Relaxed structures from a DFT study of In on Se's site in free-standing monolayer InSe

They can include metastable forms and reference structures, such as a clean host or a free molecule. Learned potentials proposed many of the starting structures, and made any amorphous part.

A slab (In73Se71, net moment 1 μB), relaxed in HSE06:
144
Lattice="24.2335 0 0 -12.1167 20.9868 0 0 0 21" pbc="T T F"
Se -0.014 2.386 6.928
Se 4.061 2.339 7.073
Se 8.097 2.327 7.134
Se 16.128 2.325 7.146
Se 20.136 2.309 7.074
Se 2.024 5.849 7.087
Se 18.153 5.84 7.14
Se -2.038 5.867 7.064
Se 6.069 5.851 7.14
Se -0.004 9.335 7.139
Se -6.031 19.801 7.106
Se -10.122 19.853 7.133
Se 12.112 2.329 7.152
Se 10.098 5.844 7.166
Se 14.124 5.842 7.165
Se -4.058 9.332 7.17
Se 4.044 9.329 7.177
Se 8.081 9.35 7.185
Se 16.141 9.347 7.181
Se 12.11 9.352 7.19
Se -6.077 12.834 7.194
Se -2.027 12.818 7.171
Se 2.018 12.817 7.175
Se 6.065 12.835 7.2
Se 10.096 12.852 7.205
Se 14.123 12.851 7.204
Se -8.096 16.34 7.188
Se -4.04 16.309 7.167
Se -0.003 16.307 7.172
Se 4.033 16.312 7.177
Se 8.085 16.345 7.2
Se 12.106 16.352 7.194
Se -2.015 19.807 7.158
Se 2.008 19.807 7.164
Se 6.037 19.81 7.153
Se 10.087 19.856 7.154
In 4.059 0.009 8.312
In 1.979 3.483 8.294
In 6.059 3.5 8.342
In 22.203 3.494 8.261
In -0.01 6.98 8.349
In 12.114 -0.002 8.412
In 20.169 0.016 8.401
In -0.015 0.136 8.351
In 10.102 3.504 8.404
In 14.127 3.502 8.408
In 18.165 3.494 8.372
In 4.021 6.977 8.393
In 8.078 7.009 8.418
In 12.114 7.011 8.426
In 16.149 7.003 8.415
In 20.197 6.977 8.386
In -2.022 10.479 8.413
In 2.008 10.48 8.418
In 6.053 10.498 8.443
In 10.094 10.516 8.448
In 14.13 10.513 8.446
In 18.168 10.495 8.439
In -4.04 13.983 8.432
In -0.005 13.976 8.427
In 4.029 13.987 8.439
In -10.111 17.548 8.412
In -6.053 17.495 8.407
In -2.021 17.477 8.418
In 2.014 17.479 8.426
In 6.044 17.496 8.431
In 10.095 17.55 8.441
In -4.039 20.981 8.389
In 4.029 20.983 8.409
In -8.087 14.012 8.451
In 8.074 14.018 8.457
In 12.11 14.027 8.457
In -0.152 0.725 11.112
In 1.831 3.213 11.12
In 22.261 3.215 11.091
In 6.144 3.538 11.141
In -0.011 6.889 11.147
In -8.045 20.982 11.101
In 20.162 0.011 11.207
In 10.116 3.502 11.203
In 14.128 3.501 11.206
In 18.15 3.495 11.171
In 3.991 6.9 11.193
In 20.23 6.894 11.187
In 8.079 7.013 11.218
In 12.116 7.01 11.226
In 16.155 7.001 11.214
In -2.014 10.439 11.212
In 2 10.439 11.217
In 6.037 10.476 11.243
In 10.093 10.519 11.247
In 14.134 10.514 11.246
In 18.186 10.468 11.238
In -4.036 13.969 11.23
In -0.006 13.959 11.227
In 4.024 13.972 11.238
In -6.056 17.489 11.206
In -2.024 17.472 11.217
In 2.012 17.473 11.225
In 6.046 17.492 11.229
In 14.093 17.549 11.218
In 10.126 17.629 11.24
In -4.043 20.982 11.191
In -0.006 20.982 11.211
In 4.026 20.982 11.209
In -8.087 14.017 11.252
In 8.077 14.033 11.257
In 12.108 14.039 11.257
Se -1.977 5.605 12.35
Se -10.234 20.049 12.265
Se 4.092 2.331 12.352
Se 8.093 2.328 12.448
Se 20.143 2.338 12.442
Se 1.967 5.616 12.358
Se 18.172 5.813 12.448
Se -4.023 9.246 12.449
Se -0.008 9.218 12.44
Se -6.078 19.828 12.443
Se 10.188 20.02 12.389
Se 12.115 2.328 12.467
Se 16.139 2.331 12.452
Se 6.057 5.818 12.454
Se 10.094 5.831 12.466
Se 14.134 5.831 12.467
Se 4.014 9.249 12.455
Se 8.075 9.331 12.491
Se 12.112 9.339 12.491
Se 16.151 9.326 12.487
Se -6.063 12.818 12.484
Se -2.023 12.777 12.473
Se 2.007 12.776 12.477
Se 6.054 12.822 12.488
Se 10.095 12.854 12.506
Se 14.126 12.852 12.502
Se -4.049 16.312 12.472
Se -0.01 16.299 12.474
Se 4.03 16.309 12.484
Se -8.106 16.387 12.473
Se 8.104 16.391 12.476
Se 12.108 16.392 12.503
Se -2.034 19.814 12.457
Se 2.006 19.812 12.468
Se 6.039 19.822 12.475
In 1.699 1.456 14.072

A slab (In73Se71, charge -1), relaxed in r2SCAN+rVV10:
144
Lattice="24.0428 0 0 -12.0214 20.8217 0 0 0 21" pbc="T T F"
Se 0.089 2.265 7.218
Se 4.002 2.34 7.247
Se 2.005 5.82 7.228
Se 9.987 19.647 7.226
Se -10.043 19.659 7.246
Se 8.016 2.329 7.299
Se 12.037 2.324 7.317
Se 16.064 2.319 7.328
Se 20.08 2.293 7.309
Se -1.963 5.759 7.308
Se 6.026 5.792 7.263
Se 10.042 5.782 7.298
Se 14.059 5.775 7.322
Se 18.074 5.761 7.33
Se -3.993 9.223 7.328
Se 12.047 9.241 7.298
Se 16.054 9.231 7.322
Se -0.005 9.269 7.285
Se 4.008 9.283 7.256
Se 8.029 9.253 7.272
Se -6.012 12.708 7.317
Se -2.02 12.734 7.295
Se 1.987 12.739 7.284
Se 6 12.731 7.253
Se 10.027 12.714 7.271
Se 14.039 12.707 7.297
Se -8.027 16.188 7.299
Se -4.029 16.205 7.298
Se -0.023 16.208 7.294
Se 3.986 16.202 7.284
Se 7.99 16.181 7.256
Se 12.022 16.18 7.263
Se -6.026 19.675 7.271
Se -2.022 19.68 7.298
Se 1.987 19.675 7.295
Se 5.996 19.663 7.284
In 3.964 0.026 8.508
In 5.977 3.475 8.546
In 3.998 6.949 8.51
In 6.015 10.419 8.53
In 4.003 13.884 8.548
In 8.01 13.874 8.53
In 12.026 13.88 8.55
In 10.006 17.357 8.509
In 14.004 17.381 8.546
In 7.982 0.012 8.564
In 12.007 0.003 8.577
In -1.883 3.404 8.557
In 18.101 3.443 8.609
In 2.008 3.512 8.605
In 10.018 3.472 8.581
In 14.055 3.46 8.598
In -3.948 6.896 8.609
In 0.033 6.944 8.571
In 8.019 6.938 8.55
In 12.045 6.93 8.58
In 16.074 6.915 8.599
In -5.987 10.393 8.598
In -1.996 10.417 8.574
In 2.001 10.416 8.552
In 10.031 10.404 8.552
In 14.047 10.398 8.58
In -8.015 13.883 8.581
In -4.017 13.893 8.577
In -0.015 13.891 8.564
In -6.036 17.375 8.564
In -2.027 17.366 8.57
In 1.988 17.36 8.564
In 6.005 17.352 8.551
In 4.007 20.814 8.574
In 8.028 20.793 8.571
In 11.987 20.8 8.601
In 7.945 0.026 11.349
In 3.895 0.067 11.289
In -1.424 3.138 11.311
In 5.905 3.493 11.332
In 8.023 6.938 11.334
In 4.034 7.003 11.29
In 2.003 10.422 11.338
In 6.025 10.434 11.312
In 10.035 10.402 11.336
In -0.022 13.897 11.349
In 4 13.886 11.333
In 8.002 13.858 11.312
In 12.029 13.878 11.334
In 6 17.347 11.338
In 9.976 17.297 11.289
In -6.067 17.4 11.349
In 1.979 17.363 11.349
In 13.951 17.437 11.332
In 11.988 0.007 11.361
In 23.705 0.235 11.413
In 18.186 3.426 11.396
In 9.994 3.471 11.366
In 14.069 3.456 11.382
In 1.635 3.641 11.419
In -3.891 6.831 11.396
In 12.049 6.926 11.364
In 16.091 6.906 11.384
In 0.02 6.966 11.365
In -5.977 10.383 11.382
In -2.006 10.429 11.356
In 14.052 10.396 11.364
In -8.027 13.905 11.366
In -4.03 13.908 11.361
In -2.044 17.375 11.355
In 3.991 20.816 11.357
In 8 20.792 11.365
Se 3.818 2.387 12.536
Se -10.178 19.8 12.534
Se 7.948 2.344 12.61
Se 12.02 2.321 12.632
Se 16.096 2.305 12.63
Se 20.261 2.296 12.568
Se -1.875 5.599 12.57
Se 6.005 5.811 12.597
Se 10.025 5.791 12.629
Se 14.056 5.776 12.647
Se 2.08 5.964 12.65
Se -3.966 9.202 12.63
Se 12.034 9.248 12.627
Se 16.051 9.233 12.647
Se -0.004 9.295 12.63
Se 4.036 9.308 12.597
Se 8.019 9.26 12.598
Se -6.019 12.725 12.632
Se 1.991 12.743 12.609
Se 6.004 12.728 12.607
Se 10.016 12.719 12.597
Se 14.022 12.717 12.629
Se -2.026 12.75 12.632
Se 7.981 16.143 12.597
Se -8.075 16.242 12.61
Se -4.058 16.231 12.624
Se -0.033 16.214 12.622
Se 3.984 16.196 12.61
Se 11.995 16.189 12.597
Se 9.898 19.509 12.649
Se 5.972 19.648 12.63
Se -6.114 19.726 12.599
Se -2.06 19.691 12.624
Se 1.971 19.672 12.632
Se 18.094 5.749 12.662
In 0.455 2.045 13.782

A slab (In73Se71, charge -1, net moment 2 μB), relaxed in r2SCAN+rVV10:
144
Lattice="24.0428 0 0 -12.0214 20.8217 0 0 0 21" pbc="T T F"
Se 0.001 2.314 7.18
Se 1.997 5.78 7.25
Se 4 2.31 7.25
Se 8.011 2.315 7.265
Se 12.023 2.316 7.265
Se 16.035 2.315 7.265
Se 20.046 2.31 7.253
Se -1.994 5.778 7.252
Se 6.007 5.782 7.256
Se 10.018 5.784 7.264
Se 14.029 5.784 7.265
Se 18.038 5.781 7.255
Se 4.007 9.25 7.265
Se -4.004 9.25 7.265
Se 0.001 9.257 7.255
Se 8.015 9.253 7.264
Se 12.023 9.255 7.263
Se 16.032 9.253 7.264
Se -6.01 12.724 7.265
Se -2.003 12.725 7.264
Se 2.006 12.724 7.263
Se 6.014 12.724 7.265
Se 10.02 12.727 7.264
Se 14.026 12.727 7.264
Se -8.016 16.199 7.265
Se -4.006 16.195 7.264
Se 0.002 16.196 7.264
Se 4.01 16.195 7.264
Se 8.019 16.199 7.265
Se 12.023 16.201 7.255
Se -10.018 19.675 7.251
Se -6.008 19.665 7.255
Se -2.002 19.667 7.264
Se 2.006 19.667 7.264
Se 6.011 19.665 7.256
Se 10.02 19.675 7.252
In 4 0.005 8.537
In 8.007 0 8.537
In 12.023 0.001 8.538
In 16.04 0 8.537
In 20.046 0.006 8.538
In 5.984 3.463 8.534
In 10.012 3.467 8.539
In 14.034 3.467 8.539
In 18.061 3.463 8.534
In -3.985 6.921 8.534
In 0.001 6.932 8.537
In 3.987 6.921 8.534
In 8.003 6.934 8.535
In 12.023 6.938 8.537
In 16.043 6.934 8.535
In -6.002 10.407 8.539
In -1.997 10.404 8.537
In 2 10.404 8.536
In 6.006 10.407 8.539
In 10.017 10.413 8.537
In 14.029 10.413 8.537
In -8.013 13.89 8.538
In -4.006 13.882 8.538
In 0.002 13.88 8.537
In 4.009 13.882 8.537
In 8.016 13.89 8.539
In 12.023 13.897 8.535
In -10.023 17.38 8.533
In -6.013 17.36 8.537
In -2.004 17.353 8.537
In 2.008 17.353 8.537
In 6.017 17.36 8.537
In 10.026 17.38 8.534
In 0.002 0.046 8.564
In -1.963 3.449 8.565
In 1.967 3.449 8.563
In 3.989 0.012 11.324
In 8.003 0.003 11.322
In 12.023 0.002 11.322
In 16.043 0.003 11.323
In 20.057 0.012 11.326
In 5.959 3.461 11.318
In 10.007 3.466 11.323
In 14.038 3.466 11.323
In 18.085 3.461 11.319
In -3.971 6.901 11.318
In 0.002 6.919 11.324
In 3.974 6.9 11.318
In 8 6.932 11.319
In 12.023 6.938 11.321
In 16.046 6.932 11.32
In -5.999 10.404 11.323
In -1.998 10.4 11.322
In 2.001 10.399 11.322
In 6.002 10.403 11.323
In 10.016 10.413 11.321
In 14.029 10.413 11.321
In -8.015 13.894 11.323
In -4.006 13.882 11.322
In 0.002 13.878 11.322
In 4.009 13.881 11.322
In 8.017 13.894 11.323
In 12.023 13.9 11.319
In -10.034 17.402 11.317
In -6.018 17.362 11.322
In -2.005 17.354 11.322
In 2.008 17.354 11.322
In 6.021 17.362 11.322
In 10.037 17.401 11.318
In 0 0.357 11.376
In -1.693 3.292 11.376
In 1.697 3.293 11.377
Se 3.953 2.324 12.569
Se 7.999 2.318 12.589
Se 12.022 2.316 12.594
Se 16.046 2.318 12.59
Se 20.093 2.326 12.569
Se -1.983 5.73 12.567
Se 1.986 5.731 12.569
Se 6.003 5.779 12.593
Se 10.016 5.785 12.592
Se 14.03 5.785 12.592
Se 18.043 5.779 12.594
Se -4.001 9.239 12.589
Se 0.001 9.249 12.597
Se 4.004 9.238 12.589
Se 8.014 9.251 12.592
Se 12.023 9.255 12.593
Se 16.031 9.251 12.592
Se -6.011 12.724 12.594
Se -2.003 12.722 12.594
Se 2.006 12.722 12.593
Se 6.014 12.724 12.594
Se 10.021 12.728 12.592
Se 14.024 12.728 12.592
Se -8.024 16.207 12.589
Se -4.009 16.196 12.594
Se 0.002 16.195 12.594
Se 4.012 16.196 12.593
Se 8.027 16.207 12.589
Se 12.023 16.206 12.594
Se -10.054 19.709 12.566
Se -6.014 19.668 12.597
Se -2.005 19.668 12.594
Se 2.007 19.668 12.594
Se 6.017 19.668 12.598
Se 10.057 19.708 12.569
In -0.005 2.31 13.82

A slab (In73Se71, charge -1), relaxed in HSE06:
144
Lattice="24.2335 0 0 -12.1167 20.9868 0 0 0 21" pbc="T T F"
Se 0.092 2.279 7.195
Se 2.024 5.869 7.219
Se 4.04 9.357 7.248
Se 6.048 12.831 7.245
Se 8.053 16.307 7.248
Se 10.065 19.797 7.218
Se 8.077 2.346 7.295
Se 12.131 2.34 7.31
Se 16.192 2.335 7.32
Se 20.24 2.309 7.306
Se 4.03 2.358 7.253
Se -1.977 5.802 7.306
Se 6.074 5.836 7.258
Se 10.121 5.826 7.292
Se 14.171 5.819 7.315
Se 18.218 5.805 7.324
Se -4.024 9.295 7.32
Se -0.005 9.344 7.275
Se 8.094 9.325 7.264
Se 12.143 9.312 7.291
Se 16.183 9.303 7.315
Se -6.059 12.809 7.311
Se -2.037 12.835 7.288
Se 2.003 12.841 7.274
Se 10.107 12.813 7.264
Se 14.151 12.807 7.292
Se -8.09 16.317 7.296
Se -4.062 16.333 7.294
Se -0.024 16.337 7.286
Se 4.017 16.33 7.274
Se 12.119 16.307 7.259
Se -10.125 19.817 7.253
Se -6.075 19.831 7.269
Se -2.039 19.835 7.293
Se 2.002 19.831 7.288
Se 6.041 19.817 7.275
In 3.997 0.025 8.491
In 8.045 0.011 8.54
In 12.102 0.003 8.549
In -1.888 3.422 8.521
In 6.025 3.502 8.524
In 0.036 7.001 8.541
In 4.031 7.005 8.482
In 8.083 6.993 8.522
In -2.012 10.498 8.545
In 2.017 10.5 8.521
In 6.064 10.501 8.5
In 10.112 10.485 8.523
In -4.048 14.002 8.55
In -0.015 14.001 8.535
In 4.034 13.994 8.517
In 8.074 13.983 8.5
In 12.122 13.989 8.523
In -6.084 17.512 8.541
In -2.043 17.503 8.543
In 2.003 17.497 8.534
In 6.051 17.488 8.52
In 10.085 17.491 8.482
In 14.115 17.517 8.524
In 4.038 20.978 8.545
In 8.091 20.953 8.541
In 2.012 3.542 8.579
In 10.097 3.497 8.554
In 14.166 3.486 8.568
In 18.244 3.468 8.582
In -3.979 6.951 8.582
In 12.142 6.983 8.551
In 16.203 6.969 8.57
In -6.033 10.474 8.569
In 14.16 10.479 8.551
In -8.077 13.992 8.554
In 12.074 20.973 8.576
In 8.011 0.025 11.34
In 12.085 0.005 11.347
In 3.93 0.064 11.285
In -1.441 3.162 11.296
In 5.959 3.52 11.323
In 0.023 7.021 11.348
In 8.086 6.993 11.321
In 12.145 6.98 11.349
In 4.067 7.061 11.277
In -2.02 10.509 11.342
In 2.019 10.507 11.322
In 6.073 10.516 11.296
In 10.114 10.484 11.321
In 14.164 10.478 11.35
In -4.059 14.016 11.348
In -0.021 14.007 11.334
In 4.032 13.995 11.316
In 8.065 13.967 11.296
In 12.123 13.986 11.321
In 10.054 17.432 11.277
In -6.113 17.535 11.34
In -2.058 17.511 11.342
In 1.995 17.499 11.333
In 6.046 17.482 11.321
In 14.066 17.566 11.324
In 4.024 20.979 11.342
In 8.066 20.953 11.348
In 23.891 0.227 11.41
In 10.075 3.497 11.353
In 14.178 3.482 11.367
In 18.324 3.45 11.383
In 1.654 3.677 11.413
In -3.923 6.89 11.383
In 16.219 6.959 11.37
In -6.023 10.465 11.368
In -8.088 14.012 11.354
Se 20.413 2.308 12.529
Se 3.857 2.404 12.502
Se -1.889 5.651 12.529
Se -10.253 19.947 12.501
Se 12.116 2.338 12.597
Se 16.218 2.32 12.596
Se 8.017 2.36 12.579
Se 10.105 5.836 12.592
Se 14.167 5.82 12.61
Se 18.238 5.793 12.625
Se 6.054 5.859 12.564
Se 2.097 6.02 12.619
Se -3.997 9.278 12.596
Se 8.083 9.334 12.562
Se 12.13 9.32 12.59
Se 16.179 9.306 12.611
Se -0.002 9.369 12.592
Se 4.068 9.384 12.561
Se -6.064 12.824 12.598
Se -2.038 12.849 12.595
Se 2.008 12.845 12.572
Se 6.052 12.829 12.569
Se 10.095 12.818 12.562
Se 14.135 12.816 12.593
Se -0.031 16.341 12.586
Se 4.016 16.323 12.572
Se 8.042 16.269 12.561
Se 12.089 16.313 12.564
Se -8.134 16.364 12.58
Se -4.086 16.356 12.591
Se 9.97 19.658 12.619
Se -2.072 19.845 12.59
Se 1.989 19.825 12.595
Se 6.021 19.801 12.592
Se -6.156 19.877 12.57
In 0.492 2.045 13.805

A slab (In73Se71, charge -1, net moment 2 μB), relaxed in HSE06:
144
Lattice="24.2335 0 0 -12.1167 20.9868 0 0 0 21" pbc="T T F"
Se 0.001 2.332 7.151
Se 4.034 2.327 7.237
Se 8.075 2.332 7.25
Se 12.117 2.333 7.25
Se 16.159 2.332 7.249
Se 20.201 2.327 7.236
Se -2.012 5.827 7.237
Se 2.013 5.827 7.237
Se 6.054 5.827 7.243
Se 18.18 5.827 7.242
Se -4.037 9.324 7.25
Se 0 9.332 7.239
Se 4.038 9.324 7.25
Se -2.02 12.826 7.248
Se 2.02 12.826 7.248
Se 6.059 12.825 7.249
Se -8.08 16.326 7.25
Se -4.039 16.322 7.248
Se 0 16.323 7.248
Se 4.039 16.322 7.248
Se 8.08 16.326 7.249
Se 12.117 16.328 7.242
Se -10.095 19.829 7.237
Se -6.054 19.818 7.239
Se -2.018 19.821 7.248
Se 2.019 19.821 7.248
Se 6.054 19.818 7.238
Se 10.096 19.829 7.236
Se 10.096 5.829 7.251
Se 14.138 5.829 7.251
Se 8.077 9.327 7.25
Se 12.117 9.328 7.251
Se 16.157 9.327 7.251
Se -6.059 12.825 7.25
Se 10.098 12.827 7.25
Se 14.136 12.827 7.251
In 0 0.049 8.522
In 4.034 0.004 8.5
In 8.071 -0.001 8.5
In 12.117 0 8.501
In 16.164 -0.001 8.499
In 20.2 0.003 8.499
In -1.977 3.474 8.522
In 1.978 3.474 8.522
In 6.033 3.49 8.498
In 10.091 3.494 8.502
In 14.143 3.494 8.502
In 18.201 3.489 8.498
In -4.018 6.978 8.499
In 0 6.989 8.5
In 4.019 6.978 8.498
In 8.066 6.989 8.5
In 12.117 6.993 8.502
In 16.169 6.988 8.5
In -6.051 10.49 8.503
In -2.014 10.487 8.5
In 2.015 10.487 8.5
In 6.052 10.49 8.502
In 10.095 10.495 8.502
In 14.139 10.495 8.502
In -8.077 13.999 8.503
In -4.038 13.991 8.501
In 0 13.989 8.5
In 4.039 13.991 8.501
In 8.078 13.999 8.502
In 12.117 14.006 8.5
In -10.102 17.516 8.498
In -6.061 17.496 8.5
In -2.021 17.49 8.5
In 2.021 17.49 8.5
In 6.062 17.496 8.499
In 10.103 17.516 8.498
In 4.022 0.01 11.301
In 8.067 0.002 11.3
In 12.117 0.001 11.299
In 16.167 0.002 11.299
In 20.211 0.01 11.3
In 6.01 3.487 11.297
In 10.087 3.493 11.301
In 14.147 3.493 11.301
In 18.223 3.487 11.297
In -4.005 6.959 11.297
In 0 6.975 11.301
In 4.005 6.959 11.297
In 8.063 6.987 11.298
In 12.117 6.992 11.3
In 16.171 6.987 11.299
In -6.049 10.487 11.301
In -2.016 10.482 11.3
In 2.016 10.482 11.299
In 6.049 10.487 11.301
In 10.095 10.495 11.3
In 14.139 10.495 11.3
In -8.079 14.003 11.301
In -4.039 13.991 11.3
In 0 13.988 11.299
In 4.039 13.991 11.299
In 8.079 14.003 11.301
In 12.117 14.009 11.298
In -10.112 17.537 11.297
In -6.066 17.498 11.3
In -2.022 17.491 11.299
In 2.022 17.491 11.299
In 6.066 17.498 11.299
In 10.112 17.537 11.296
In 0 0.348 11.356
In -1.72 3.324 11.356
In 1.719 3.324 11.356
Se 3.99 2.339 12.524
Se 8.066 2.335 12.546
Se 16.168 2.334 12.546
Se 20.243 2.338 12.524
Se -2.001 5.783 12.525
Se 2.001 5.783 12.524
Se 6.049 5.824 12.549
Se 10.094 5.83 12.55
Se 14.14 5.83 12.55
Se 18.185 5.824 12.549
Se -4.035 9.315 12.547
Se 4.035 9.315 12.546
Se 8.076 9.325 12.549
Se 16.158 9.324 12.55
Se 2.02 12.823 12.55
Se 10.099 12.829 12.549
Se 14.135 12.829 12.55
Se -8.086 16.333 12.547
Se 0 16.323 12.55
Se 4.041 16.324 12.55
Se 8.086 16.333 12.546
Se 12.117 16.335 12.549
Se -2.021 19.823 12.55
Se 2.021 19.823 12.55
Se -10.128 19.861 12.524
Se 10.127 19.861 12.523
Se 12.117 2.333 12.551
Se 0 9.324 12.553
Se 12.117 9.328 12.551
Se -6.059 12.825 12.551
Se -2.02 12.823 12.55
Se 6.06 12.825 12.551
Se -4.041 16.324 12.55
Se -6.061 19.822 12.553
Se 6.06 19.822 12.552
In -0.001 2.33 13.849

A slab (In73Se71, charge -1), relaxed in HSE06:
144
Lattice="24.2335 0 0 -12.1167 20.9868 0 0 0 21" pbc="T T F"
Se -0.097 2.296 7.193
Se 20.205 2.366 7.25
Se 18.157 5.842 7.246
Se -2.027 5.862 7.221
Se -4.04 9.357 7.243
Se -6.046 12.833 7.238
Se -8.05 16.31 7.24
Se -10.058 19.801 7.21
Se 10.123 19.826 7.248
Se 4 2.31 7.298
Se 8.047 2.335 7.307
Se 12.103 2.341 7.296
Se 16.153 2.347 7.28
Se 1.977 5.803 7.302
Se 6.017 5.809 7.318
Se 10.063 5.823 7.305
Se 14.11 5.832 7.279
Se 0.006 9.34 7.273
Se 4.026 9.294 7.32
Se 8.052 9.309 7.311
Se 12.09 9.32 7.283
Se 16.139 9.332 7.255
Se -2 12.837 7.27
Se 2.039 12.832 7.284
Se 6.063 12.812 7.31
Se 10.084 12.814 7.289
Se 14.126 12.821 7.258
Se -4.012 16.327 7.266
Se 0.028 16.333 7.28
Se 4.065 16.332 7.288
Se 8.096 16.324 7.296
Se 12.115 16.315 7.257
Se -6.036 19.816 7.267
Se -1.999 19.828 7.278
Se 2.041 19.834 7.285
Se 6.076 19.834 7.262
In 0.046 -0.001 8.549
In 12.133 0.004 8.539
In 16.188 0.015 8.53
In 20.232 0.036 8.485
In 1.892 3.424 8.512
In 14.135 3.501 8.539
In 18.202 3.508 8.512
In -4.034 7.005 8.478
In -0.04 6.996 8.538
In 12.092 6.988 8.541
In 16.148 6.998 8.511
In -6.063 10.502 8.493
In -2.016 10.496 8.518
In 2.012 10.495 8.543
In 10.075 10.485 8.546
In 14.122 10.491 8.515
In -8.071 13.985 8.494
In -4.03 13.992 8.511
In 0.018 13.998 8.53
In 4.049 14.003 8.546
In 12.113 13.995 8.519
In -10.08 17.494 8.477
In -6.045 17.487 8.512
In -1.999 17.495 8.527
In 2.046 17.502 8.535
In 6.084 17.517 8.534
In 10.122 17.529 8.523
In -8.083 20.956 8.533
In -4.032 20.979 8.535
In -2.02 3.544 8.61
In 5.998 3.47 8.571
In 10.071 3.488 8.556
In 3.979 6.95 8.58
In 8.033 6.973 8.564
In 6.034 10.477 8.567
In 8.08 13.998 8.553
In 12.152 0.006 11.337
In 16.221 0.029 11.33
In 20.293 0.08 11.279
In 1.487 3.124 11.292
In 14.152 3.5 11.338
In 18.251 3.526 11.31
In -0.031 7.005 11.344
In 12.088 6.986 11.339
In 16.142 6.999 11.309
In -4.071 7.057 11.272
In -6.072 10.517 11.29
In -2.017 10.499 11.319
In 2.019 10.502 11.34
In 10.07 10.484 11.345
In 14.118 10.491 11.313
In -8.062 13.969 11.29
In -4.026 13.99 11.31
In 0.024 14.002 11.329
In 4.06 14.015 11.344
In 12.111 13.995 11.317
In -10.045 17.435 11.271
In -6.036 17.477 11.313
In -1.989 17.496 11.326
In 2.061 17.509 11.334
In 6.113 17.539 11.333
In 10.178 17.591 11.324
In -8.045 20.949 11.34
In -4.014 20.978 11.332
In 0.369 0.23 11.373
In 5.933 3.451 11.371
In 10.062 3.485 11.355
In 3.919 6.876 11.381
In 8.017 6.964 11.364
In 6.024 10.465 11.367
In 8.092 14.021 11.352
In -1.666 3.646 11.457
Se 3.862 2.301 12.529
Se 20.326 2.409 12.508
Se 1.883 5.624 12.52
Se 10.271 19.989 12.488
Se 8.03 2.318 12.588
Se 12.118 2.338 12.588
Se 16.2 2.362 12.571
Se 6 5.791 12.619
Se 10.068 5.822 12.601
Se 14.125 5.839 12.58
Se 18.169 5.863 12.555
Se -2.105 6.019 12.619
Se 3.997 9.269 12.591
Se 8.057 9.309 12.607
Se 12.104 9.325 12.583
Se 16.148 9.339 12.554
Se -4.07 9.383 12.556
Se 0.003 9.356 12.587
Se -6.05 12.83 12.563
Se -2.004 12.839 12.567
Se 2.041 12.844 12.591
Se 6.068 12.827 12.594
Se 10.102 12.823 12.59
Se 14.14 12.825 12.556
Se -8.035 16.271 12.555
Se -4.009 16.319 12.566
Se 0.036 16.337 12.579
Se 12.149 16.326 12.56
Se 4.089 16.356 12.585
Se 8.142 16.379 12.572
Se -9.961 19.665 12.607
Se -6.006 19.795 12.585
Se -1.982 19.823 12.586
Se 2.073 19.844 12.581
Se 6.153 19.879 12.563
In -0.475 2.02 13.807
